Relaxed structures from a DFT study of these cases:
- an O vacancy with added N near the interface of amorphous Al2O3 on amorphous InGaZnO4
- an O vacancy near the interface of amorphous Al2O3 on amorphous InGaZnO4

They can include metastable forms and reference structures, such as a clean host or a free molecule. Learned potentials proposed many of the starting structures, and made any amorphous part.

A periodic cell (Al52Ga20In20NO157Zn20, charge +1), relaxed in HSE06:
270
Lattice="11 0 0 0 11 0 0 0 25.6374" pbc="T T T"
O 7.623 9.478 0.23
O 0.314 9.929 0.242
Ga 8.367 3.764 0.297
In 2.642 3.965 0.478
Zn 6.974 0.246 0.679
Zn 3.594 0.556 0.672
O 5.755 7.206 0.676
In 9.452 9.093 1.049
Ga 5.737 5.317 1.081
O 9.038 5.34 1.079
In 3.631 7.523 1.077
O 1.446 7.726 1.145
O 5.886 3.242 1.192
In 0.007 6.15 1.156
O 3.884 5.402 1.318
O 3.107 2.224 1.638
O 9.136 2.696 1.618
Zn 0.042 2.909 1.612
O 3.38 9.829 1.603
O 0.443 0.978 1.734
Zn 1.5 9.662 1.834
O 0.963 4.493 2.197
O 5.857 0.302 2.354
O 9.67 7.559 2.534
O 8.822 10.598 2.473
Ga 5.84 2.128 2.586
O 6.407 5.576 2.888
Zn 8.469 5.826 2.91
Ga 10.387 0.324 3.065
O 4.308 7.704 3.1
Ga 2.861 2.027 3.425
Zn 8.863 2.885 3.504
O 0.417 9.745 3.488
In 4.296 9.89 3.48
O 7.186 2.077 3.849
O 1.048 6.718 3.751
O 4.611 2.68 3.894
Zn 4.988 4.693 3.969
Ga 1.373 4.872 3.977
Ga 10.747 8.007 3.967
In 7.375 10.92 4.119
O 2.942 0.366 4.152
Zn 2.865 7.136 4.247
O 9.299 4.573 4.262
In 6.017 7.335 4.319
O 1.675 3.008 4.378
O 6.031 9.391 4.443
O 10.138 1.476 4.484
O 3.22 5.202 4.615
O 7.897 6.945 5.033
Zn 1.624 10.205 5.007
O 2.966 8.836 5.138
Ga 5.664 2.414 5.519
O 8.737 10.082 5.49
O 6.125 4.216 5.561
Zn 0.131 2.958 5.653
O 10.645 8.162 5.773
O 6.49 0.866 5.931
O 0.853 4.885 5.89
In 8.199 5.032 5.917
O 5.088 6.825 6.189
In 9.762 0.554 6.449
In 2.783 4.051 6.407
O 4.105 2.35 6.647
In 8.65 8.263 6.599
Zn 0.254 6.516 6.67
O 0.812 10.744 6.703
In 3.828 8.256 6.935
O 9.72 2.606 7.038
Zn 2.693 0.898 7.123
O 1.488 2.544 7.204
O 9.384 6.294 7.316
Zn 5.625 5.357 7.418
O 4.122 10.347 7.355
O 1.705 7.629 7.577
In 6.267 10.801 7.652
O 7.409 4.457 7.779
O 7.023 8.83 7.828
Ga 0.738 9.226 7.789
O 8.345 0.445 8.069
O 3.956 4.512 8.14
In 8.03 2.562 8.443
O 10.042 8.991 8.533
Ga 4.312 2.631 8.614
O 6.024 1.879 8.676
In 0.192 3.002 8.777
Zn 8.609 5.529 8.944
O 4.16 8.23 9.019
O 3.243 1.073 9.119
O 1.859 9.683 9.278
Ga 3.797 10.11 9.259
O 10.883 1.085 9.492
O 5.879 5.989 9.479
O 9.389 3.813 9.606
Zn 2.107 7.584 9.569
In 6.248 8.094 9.616
In 9.286 10.888 9.83
O 5.617 10.334 9.881
Zn 1.558 0.439 10.061
O 1.528 3.858 10.094
Ga 9.883 7.888 10.123
Ga 4.367 5.179 10.193
O 8.236 7.024 10.169
O 4.3 3.32 10.414
O 0.348 6.865 10.364
Zn 6.132 1.263 10.547
O 8.097 1.509 10.561
O 3.01 6.372 10.757
O 9.718 9.411 11.165
Ga 2.686 2.941 11.293
Zn 6.991 5.902 11.477
In 9.04 3.003 11.617
In 1.043 5.287 11.621
O 3.358 9.299 11.581
O 1.989 1.3 11.703
O 5.928 8.183 11.856
O 5.107 5.671 12.005
Ga 4.188 7.352 11.955
Zn 5.015 10.241 12.085
O 5.258 1.176 12.197
O 10.825 3.488 12.361
O 8.002 4.592 12.391
O 2.633 4.149 12.655
Ga 9.88 9.409 13.04
Ga 2.243 9.098 13.071
O 10.233 0.255 13.219
Ga 0.959 1.031 13.17
O 0.485 8.428 13.418
Zn 4.295 4.62 13.522
O 3.234 7.58 13.494
O 0.358 5.653 13.58
O 8.47 8.442 13.58
Ga 6.034 1.822 13.706
O 7.898 2.099 13.684
Ga 6.689 8.426 13.718
O 5.934 10.115 13.862
O 5.906 3.642 14.011
O 1.895 10.662 13.955
Al 0.047 3.968 14.121
Al 7.708 4.065 14.077
O 0.777 2.311 14.408
Al 0.555 7.037 14.62
In 9.426 1.323 14.94
O 9.405 3.69 14.894
O 7.505 5.594 15.034
O 5.672 7.526 14.983
O 5.12 1.298 15.271
O 4.145 5.673 15.313
Al 3.755 7.52 15.289
O 3.577 9.436 15.273
Al 5.028 10.512 15.297
O 2.007 6.812 15.576
Al 2.126 10.366 15.73
O 3.085 3.387 15.784
O 10.242 7.233 15.755
O 0.72 4.27 15.924
Al 5.868 5.827 15.863
Al 2.478 5.083 16.028
O 9.412 10.476 15.951
Al 1.447 2.514 16.123
Al 8.588 6.52 16.169
O 2.277 0.966 16.347
Al 4.634 2.738 16.358
O 0.753 9.471 16.39
Al 10.017 8.886 16.542
N 8.089 10.895 16.486
O 10.62 1.95 16.64
O 8.303 8.222 16.583
O 5.781 4.077 16.706
Al 9.842 3.604 16.756
O 5.545 9.86 16.831
Al 7.199 9.422 17.138
O 8.114 2.794 17.224
O 9.014 5.132 17.224
O 3.946 7.609 17.276
O 6.798 6.24 17.396
Al 7.29 4.361 17.623
O 2.483 5.235 17.803
O 2.901 10.156 17.772
Al 8.02 1.161 17.859
O 4.372 1.934 17.909
Al 4.329 9.192 17.898
O 1.637 2.615 18.072
Al 1.195 9.586 18.137
Al 2.731 1.066 18.173
Al 2.779 6.852 18.37
O 10.251 9.117 18.487
O 10.415 3.555 18.552
O 6.584 0.553 18.713
Al 10.98 1.82 18.65
Al 1.208 4.318 18.708
O 1.438 7.946 18.663
O 6.937 8.729 18.75
O 0.969 0.212 18.827
O 9.425 0.895 18.891
O 0.176 5.758 18.989
Al 7.266 6.956 18.998
Al 9.474 5.056 19.251
O 8.99 6.866 19.308
Al 10.752 7.434 19.331
O 7.582 4.625 19.365
Al 5.187 1.539 19.472
O 4.665 9.317 19.681
Al 9.559 10.341 19.686
O 3.432 0.897 19.902
Al 6.463 10.038 19.939
O 3.562 6.723 19.951
O 6.087 6.458 20.261
O 0.571 1.93 20.45
O 1.991 4.249 20.365
O 6.015 2.827 20.48
O 8.1 10.252 20.608
Al 1.068 0.216 20.724
Al 6.288 4.671 20.741
Al 4.944 7.764 20.776
O 5.63 0.383 20.93
O 2.152 9.767 20.852
O 9.823 4.741 20.983
Al 3.832 10.476 20.964
Al 3.036 5.494 21.086
O 0.13 7.516 21.055
O 10.568 10.333 21.076
Al 1.397 3.014 21.496
O 6.299 8.816 21.507
O 4.477 4.632 21.666
Al 6.656 1.707 21.827
Al 0.113 5.797 21.829
Al 1.722 8.188 21.785
O 3.691 8.246 22.017
O 1.883 6.311 22.141
Al 7.688 9.645 22.209
O 8.315 2.369 22.258
O 7.252 4.893 22.308
Al 8.921 4.207 22.409
O 1.074 0.489 22.535
O 2.785 2.472 22.515
O 0.53 3.997 22.642
O 3.93 10.938 22.775
Al 4.234 3.399 22.915
Al 10.695 10.252 22.877
O 9.155 9.091 23.029
O 7.076 0.136 23.06
O 9.873 5.941 23.138
O 5.677 2.406 23.153
Al 2.54 0.872 23.315
O 0.853 8.881 23.294
O 5.115 6.498 23.636
Al 6.648 5.778 23.723
Al 4.21 7.95 23.652
Al 5.419 10.867 23.75
Al 9.355 7.468 23.785
Al 8.736 1.715 23.868
O 10.057 0.548 24.173
O 9.371 3.55 24.203
O 7.654 7.181 24.209
Al 0.155 3.954 24.325
O 5.422 9.161 24.268
O 4.132 3.511 24.686
O 2.893 8.064 24.786
O 2.193 0.548 24.968
Al 5.773 2.666 25.038
Al 1.106 8.414 25.027
O 6.751 4.628 25.117
O 5.25 0.834 25.244
O 7.561 1.977 25.197
O 1.061 5.143 25.233
O 10.338 7.677 25.248
Al 6.606 8.224 25.201
O 0.629 2.589 25.336
Al 0.486 0.762 25.491

A periodic cell (Al52Ga20In20NO157Zn20, charge +1), relaxed in HSE06:
270
Lattice="11 0 0 0 11 0 0 0 25.6374" pbc="T T T"
O 7.602 9.474 0.219
O 0.286 9.914 0.237
Ga 8.338 3.76 0.306
In 2.619 3.954 0.495
Zn 6.949 0.235 0.674
Zn 3.569 0.547 0.664
O 5.726 7.207 0.661
In 9.429 9.084 1.044
Ga 5.715 5.317 1.073
O 9.018 5.331 1.083
In 10.986 6.138 1.149
In 3.604 7.524 1.069
O 1.418 7.717 1.127
O 5.859 3.223 1.179
O 3.864 5.4 1.306
O 3.084 2.207 1.643
O 9.114 2.683 1.61
Zn 0.022 2.89 1.616
O 3.359 9.823 1.6
O 0.419 0.96 1.73
Zn 1.48 9.655 1.824
O 0.952 4.475 2.188
O 5.836 0.293 2.346
O 9.669 7.547 2.514
O 8.81 10.584 2.471
Ga 5.82 2.118 2.578
O 6.394 5.571 2.866
Zn 8.456 5.824 2.92
Ga 10.375 0.306 3.075
O 4.301 7.707 3.086
Ga 2.85 2.018 3.436
Zn 8.861 2.875 3.504
O 0.415 9.734 3.483
In 4.278 9.888 3.48
O 1.062 6.709 3.718
O 7.176 2.075 3.828
O 4.603 2.674 3.893
Ga 10.756 7.987 3.941
Zn 4.988 4.69 3.958
Ga 1.369 4.868 3.971
In 7.373 10.925 4.118
O 2.925 0.361 4.169
O 9.312 4.561 4.256
Zn 2.877 7.122 4.253
In 6.012 7.342 4.299
O 1.659 3.007 4.376
O 6.024 9.4 4.439
O 10.133 1.471 4.483
O 3.219 5.189 4.599
O 7.9 6.93 4.984
Zn 1.607 10.18 5.021
O 2.961 8.826 5.131
Ga 5.678 2.429 5.513
O 6.139 4.23 5.535
O 8.748 10.098 5.481
Zn 0.135 2.971 5.661
O 10.643 8.148 5.737
O 6.538 0.902 5.939
O 0.865 4.909 5.896
In 8.216 5.03 5.913
O 5.062 6.834 6.15
In 2.793 4.068 6.412
In 9.774 0.558 6.462
In 8.662 8.259 6.549
O 4.129 2.366 6.645
Zn 0.267 6.547 6.685
O 0.831 10.755 6.724
In 3.842 8.278 6.933
O 9.733 2.617 7.041
Zn 2.723 0.927 7.094
O 1.505 2.561 7.21
O 9.381 6.312 7.307
O 4.141 10.373 7.305
Zn 5.633 5.391 7.392
O 1.713 7.68 7.601
In 6.321 10.808 7.635
O 7.031 8.82 7.745
O 7.411 4.457 7.76
Ga 0.786 9.289 7.874
O 8.384 0.452 8.094
O 3.974 4.525 8.121
In 8.031 2.571 8.452
Ga 4.35 2.654 8.62
O 10.084 9.044 8.569
O 6.043 1.886 8.713
In 0.196 3.038 8.774
Zn 8.558 5.568 8.939
O 4.185 8.293 9.026
O 3.289 1.083 9.109
Ga 3.871 10.175 9.205
O 5.875 6.068 9.365
O 1.932 9.716 9.354
O 10.926 1.114 9.493
O 9.381 3.852 9.588
Zn 2.136 7.611 9.588
In 6.286 8.134 9.569
O 5.711 10.332 9.79
In 9.33 10.93 9.877
Zn 1.607 0.488 10.075
O 1.502 3.935 10.092
O 8.248 7.098 10.131
Ga 9.904 7.935 10.137
Ga 4.417 5.228 10.155
O 4.287 3.366 10.402
O 0.367 6.914 10.39
Zn 6.17 1.152 10.578
O 8.117 1.539 10.574
O 3.058 6.419 10.745
O 9.757 9.439 11.21
Ga 2.669 3.03 11.271
In 9.027 3.103 11.591
Zn 7.048 6.145 11.62
O 2.021 1.377 11.696
In 1.037 5.359 11.654
O 5.146 5.647 11.926
O 3.546 9.275 11.869
Ga 4.255 7.376 11.971
O 6.112 8.021 11.992
O 5.294 1.27 12.268
O 10.815 3.565 12.368
O 8.106 4.784 12.381
Zn 4.815 10.466 12.608
O 2.596 4.193 12.674
Ga 9.983 9.412 13.084
O 10.27 0.277 13.224
Ga 1.003 1.055 13.164
Ga 2.422 9.028 13.393
O 7.942 2.308 13.514
Zn 4.25 4.76 13.459
O 3.294 7.294 13.51
O 0.587 8.457 13.526
O 0.342 5.703 13.635
O 8.601 8.382 13.627
Ga 6.087 2.07 13.682
Ga 6.81 8.434 13.755
O 5.949 3.87 14.03
Al 7.799 4.182 14.018
O 6.138 10.135 14.009
O 1.986 10.77 13.951
Al 0.064 4.008 14.127
O 0.744 2.337 14.403
Al 0.594 7.065 14.689
In 9.445 1.403 14.863
O 9.42 3.744 14.933
O 7.567 5.639 15.048
O 5.819 7.559 15.223
O 3.271 9.156 15.163
Al 3.708 7.44 15.338
O 5.48 1.449 15.365
O 4.178 5.653 15.352
Al 6.239 10.849 15.618
O 2.008 6.738 15.668
Al 2.14 10.39 15.73
O 3.114 3.367 15.784
Al 5.895 5.659 15.8
O 10.29 7.299 15.829
O 9.216 10.464 15.842
O 0.741 4.269 15.953
N 8.003 0.293 16.089
Al 1.426 2.516 16.118
Al 2.489 5.035 16.068
Al 8.721 6.522 16.103
O 2.281 1.004 16.343
Al 4.658 2.739 16.388
O 0.624 9.61 16.357
O 8.207 8.169 16.545
O 10.61 1.962 16.643
Al 9.87 8.966 16.552
O 5.812 4.063 16.737
Al 9.814 3.601 16.786
O 5.599 9.712 16.791
Al 6.513 8.136 16.957
O 8.962 5.161 17.243
O 8.11 2.827 17.324
O 4.006 7.631 17.316
O 6.632 6.307 17.416
Al 7.288 4.357 17.665
O 2.84 10.174 17.677
Al 7.973 1.142 17.784
O 2.523 5.216 17.841
O 4.365 1.936 17.912
Al 4.276 9.278 17.862
O 1.615 2.622 18.082
Al 1.125 9.602 18.067
Al 2.705 1.091 18.159
Al 2.773 6.865 18.36
O 10.207 9.095 18.46
O 6.545 0.522 18.633
Al 10.944 1.805 18.623
O 10.387 3.558 18.563
O 1.427 7.971 18.602
Al 1.207 4.317 18.709
O 6.695 8.447 18.746
O 0.939 0.204 18.822
O 9.384 0.816 18.781
O 0.171 5.767 18.932
Al 7.232 6.764 19.185
Al 9.496 5.077 19.258
Al 10.751 7.439 19.301
O 7.512 4.763 19.377
O 8.983 6.864 19.355
Al 5.188 1.515 19.46
O 4.575 9.356 19.65
Al 9.526 10.303 19.645
Al 6.414 9.953 19.8
O 3.406 0.909 19.878
O 3.505 6.724 19.96
O 0.51 1.918 20.436
O 1.932 4.251 20.383
O 5.989 6.385 20.406
O 6.029 2.812 20.46
O 8.043 10.124 20.486
Al 1.017 0.204 20.714
Al 6.188 4.626 20.83
Al 4.885 7.769 20.752
O 5.628 0.361 20.87
O 2.122 9.779 20.86
Al 3.807 10.498 20.942
O 9.807 4.733 20.975
O 0.148 7.501 21.021
Al 2.997 5.486 21.102
O 10.502 10.338 21.057
Al 1.336 2.995 21.494
O 6.226 8.801 21.467
O 4.416 4.572 21.675
Al 6.638 1.671 21.821
Al 0.095 5.796 21.837
Al 1.709 8.188 21.787
O 3.645 8.229 22.015
Al 7.629 9.618 22.132
O 1.855 6.294 22.173
O 8.3 2.35 22.255
O 7.224 4.852 22.337
Al 8.91 4.204 22.415
O 1.018 0.479 22.525
O 2.723 2.448 22.515
O 0.472 3.977 22.645
O 3.906 10.943 22.749
Al 4.177 3.351 22.931
Al 10.641 10.241 22.863
O 7.035 0.11 22.999
O 9.098 9.08 22.982
O 5.641 2.381 23.135
O 9.829 5.947 23.113
Al 2.492 0.84 23.302
O 0.806 8.873 23.28
O 5.069 6.461 23.637
Al 4.18 7.923 23.644
Al 6.614 5.766 23.732
Al 5.391 10.847 23.727
Al 9.313 7.471 23.768
Al 8.728 1.722 23.872
O 10.022 0.53 24.173
O 9.346 3.544 24.21
O 7.617 7.174 24.198
O 5.394 9.143 24.244
Al 0.134 3.926 24.335
O 4.098 3.471 24.693
O 2.862 8.063 24.773
O 2.164 0.518 24.958
Al 5.746 2.639 25.034
Al 1.073 8.406 25.015
O 6.729 4.624 25.126
O 5.227 0.808 25.227
O 7.532 1.961 25.182
O 1.036 5.123 25.228
O 10.303 7.671 25.229
Al 6.58 8.225 25.192
O 0.606 2.562 25.335
Al 0.459 0.74 25.492

A periodic cell (Al52Ga20In20NO157Zn20, net moment 1 μB), relaxed in HSE06:
270
Lattice="11 0 0 0 11 0 0 0 25.6374" pbc="T T T"
O 7.603 9.472 0.244
O 0.286 9.908 0.224
Ga 8.306 3.747 0.287
In 2.604 3.951 0.479
Zn 6.879 0.23 0.611
O 5.714 7.173 0.607
Zn 3.631 0.53 0.698
O 9.001 5.326 1.025
Ga 5.702 5.298 1.073
In 10.979 6.128 1.138
In 3.604 7.523 1.072
O 1.416 7.701 1.108
In 9.433 9.085 1.091
O 5.897 3.242 1.168
O 3.85 5.4 1.294
O 3.086 2.22 1.61
O 9.068 2.681 1.599
Zn 10.976 2.874 1.612
O 3.361 9.757 1.556
O 0.409 0.953 1.719
Zn 1.491 9.638 1.815
O 5.617 0.328 2.131
O 0.914 4.455 2.172
Ga 5.816 2.085 2.545
O 9.694 7.504 2.517
O 8.854 10.501 2.608
O 6.408 5.585 2.857
Zn 8.455 5.768 2.871
Ga 10.425 0.297 3.112
O 4.384 7.724 3.078
Ga 2.896 2.003 3.404
In 4.38 9.906 3.403
Zn 8.825 2.816 3.513
O 0.453 9.704 3.482
O 1.128 6.697 3.682
O 7.147 1.931 3.814
O 4.636 2.667 3.866
Ga 1.363 4.844 3.944
Ga 10.801 7.942 3.939
Zn 5.03 4.688 3.994
O 2.962 0.32 4.081
O 9.232 4.539 4.217
Zn 2.95 7.104 4.246
O 1.694 2.966 4.347
In 6.099 7.386 4.295
O 6.165 9.464 4.341
O 10.086 1.492 4.436
In 7.615 10.925 4.4
O 3.223 5.164 4.545
Zn 1.674 10.142 4.987
O 7.949 6.974 5.062
O 3.045 8.81 5.122
Ga 5.725 2.358 5.499
O 6.184 4.165 5.524
Zn 0.089 2.788 5.605
O 10.71 8.074 5.731
O 0.8 4.81 5.817
O 8.908 10.155 5.832
In 8.231 5.041 5.921
O 6.674 0.921 6.091
O 5.119 6.799 6.094
In 2.753 3.94 6.278
O 4.119 2.249 6.52
Zn 0.312 6.455 6.663
In 8.759 8.226 6.683
O 0.966 10.662 6.736
In 3.938 8.254 6.912
Zn 2.763 0.84 7.05
In 9.928 0.411 7.098
O 1.459 2.47 7.137
O 9.716 2.514 7.111
O 9.439 6.248 7.342
O 4.218 10.34 7.33
Zn 5.594 5.315 7.367
O 1.809 7.54 7.575
O 7.44 4.449 7.759
O 7.035 8.789 7.816
Ga 0.892 9.137 7.813
In 6.378 10.818 7.805
O 3.912 4.436 7.937
O 10.173 8.905 8.447
O 8.359 0.401 8.527
In 8.021 2.581 8.508
Ga 4.317 2.684 8.496
O 6.011 1.948 8.658
In 0.228 3.061 8.723
O 3.264 1.153 9.028
Zn 8.547 5.55 8.974
O 4.189 8.246 8.996
Ga 3.847 10.137 9.215
O 10.869 1.022 9.288
O 5.87 5.97 9.295
O 1.95 9.705 9.292
O 9.46 3.865 9.595
Zn 2.271 7.518 9.559
In 6.28 8.012 9.574
Zn 1.596 0.515 9.919
O 5.583 10.462 9.875
O 1.545 3.953 10.028
Ga 9.957 7.967 10.066
O 8.334 7.047 10.205
O 4.409 3.376 10.381
Ga 4.659 5.227 10.421
In 9.317 0.286 10.493
O 0.469 7.011 10.453
Zn 5.961 1.453 10.567
O 7.924 1.844 10.704
O 3.154 6.346 10.812
Ga 2.735 3.061 11.16
O 9.695 9.405 11.261
O 2.099 1.395 11.551
In 9.14 3.23 11.62
O 5.887 8.26 11.637
In 1.139 5.407 11.671
O 3.368 9.297 11.674
Zn 7.355 6.435 12.044
Ga 4.219 7.441 12.003
Zn 5.215 10.117 12.044
O 5.304 5.801 12.128
O 5.27 1.047 12.272
O 10.947 3.708 12.325
O 10.123 1.041 12.417
O 7.996 4.652 12.506
O 2.698 4.186 12.601
Ga 0.915 1.229 12.888
Ga 2.159 9.091 13.048
Ga 9.696 8.97 13.062
O 8.205 7.854 13.234
Zn 4.317 4.684 13.493
O 3.133 7.531 13.508
O 0.425 8.324 13.455
O 0.389 5.697 13.696
Ga 5.962 1.795 13.752
O 1.562 10.703 13.792
O 7.781 2.07 13.929
O 5.821 3.611 14.048
O 6.008 10.013 14.035
Al 0.018 4.02 14.118
Al 7.643 4.01 14.123
O 0.687 2.291 14.347
Ga 6.845 8.405 14.329
O 9.453 10.123 14.482
In 9.535 1.248 14.659
O 9.382 3.721 14.849
Al 0.45 7.058 14.756
O 5.476 7.436 15.041
O 7.37 5.543 15.071
O 3.375 9.495 15.183
O 5.023 1.263 15.295
O 4.003 5.619 15.322
Al 3.618 7.483 15.288
Al 4.875 10.491 15.285
Al 1.885 10.438 15.552
O 1.895 6.829 15.705
O 2.993 3.342 15.788
O 10.01 7.41 15.759
O 0.655 4.229 15.944
Al 5.727 5.784 15.893
Al 2.393 5.038 16.034
O 7.837 8.322 16.023
Al 1.362 2.475 16.095
Al 9.704 9.27 16.064
Al 8.422 6.523 16.191
O 2.206 0.941 16.301
O 0.482 9.673 16.329
Al 4.542 2.714 16.361
O 10.52 1.867 16.536
Al 9.765 3.536 16.684
O 5.67 4.083 16.765
O 5.461 9.855 16.817
N 8.518 10.625 16.875
O 8.018 2.738 17.19
O 8.952 5.087 17.17
Al 7.113 9.425 17.214
O 3.875 7.609 17.254
O 6.8 6.269 17.363
Al 7.239 4.326 17.591
O 2.448 5.193 17.806
O 2.766 10.125 17.779
Al 8.004 1.142 17.893
O 4.296 1.879 17.899
Al 4.204 9.197 17.883
O 1.552 2.572 18.049
Al 0.992 9.588 18.071
Al 2.643 0.999 18.155
Al 2.678 6.846 18.316
O 10.34 3.514 18.495
O 1.337 7.937 18.537
O 10.198 9.142 18.624
O 6.542 0.481 18.663
Al 10.931 1.807 18.696
Al 1.152 4.291 18.678
O 6.928 8.649 18.748
O 0.886 0.212 18.833
O 0.126 5.736 18.942
O 9.359 0.936 18.984
Al 7.207 6.859 19.031
Al 9.44 5.035 19.197
O 8.942 6.834 19.221
O 7.507 4.653 19.325
Al 10.69 7.444 19.267
Al 5.125 1.488 19.453
O 4.621 9.29 19.649
Al 9.516 10.343 19.741
O 3.362 0.858 19.893
O 3.466 6.734 19.912
Al 6.409 9.982 19.943
O 1.925 4.228 20.341
O 5.992 6.417 20.252
O 5.991 2.785 20.426
O 0.527 1.923 20.466
O 8.034 10.231 20.608
Al 1.02 0.201 20.741
Al 6.209 4.628 20.73
Al 4.869 7.737 20.757
O 2.078 9.736 20.837
O 5.579 0.354 20.892
O 9.77 4.726 20.936
Al 2.972 5.481 21.039
O 0.087 7.488 21.002
Al 3.759 10.433 20.95
O 10.499 10.38 21.139
Al 1.357 3.007 21.501
O 6.25 8.778 21.479
O 4.414 4.597 21.599
Al 6.621 1.68 21.807
Al 0.058 5.788 21.791
Al 1.656 8.169 21.766
O 3.64 8.252 21.994
O 1.834 6.292 22.114
O 8.283 2.35 22.236
Al 7.635 9.616 22.207
O 7.207 4.876 22.268
Al 8.882 4.199 22.381
O 2.742 2.473 22.518
O 1.061 0.474 22.551
O 0.467 3.991 22.623
O 3.881 10.92 22.742
Al 4.189 3.409 22.899
Al 10.655 10.253 22.911
O 7.006 0.114 23.018
O 9.101 9.08 23.033
O 5.648 2.442 23.099
O 9.811 5.942 23.09
Al 2.52 0.871 23.332
O 0.796 8.851 23.279
O 5.066 6.465 23.527
Al 4.174 7.922 23.627
Al 6.604 5.768 23.688
Al 5.364 10.834 23.706
Al 9.314 7.457 23.78
Al 8.728 1.732 23.855
O 10.024 0.543 24.173
O 9.333 3.544 24.177
O 7.606 7.172 24.179
O 5.398 9.135 24.24
Al 0.118 3.932 24.315
O 4.099 3.522 24.665
O 2.859 8.035 24.753
O 2.19 0.539 24.986
Al 5.745 2.678 24.993
Al 1.071 8.387 25.014
O 5.197 0.851 25.142
O 6.706 4.61 25.067
O 7.521 1.961 25.154
O 1.028 5.127 25.206
O 10.292 7.663 25.241
Al 6.59 8.223 25.194
O 0.588 2.569 25.322
Al 0.478 0.744 25.5
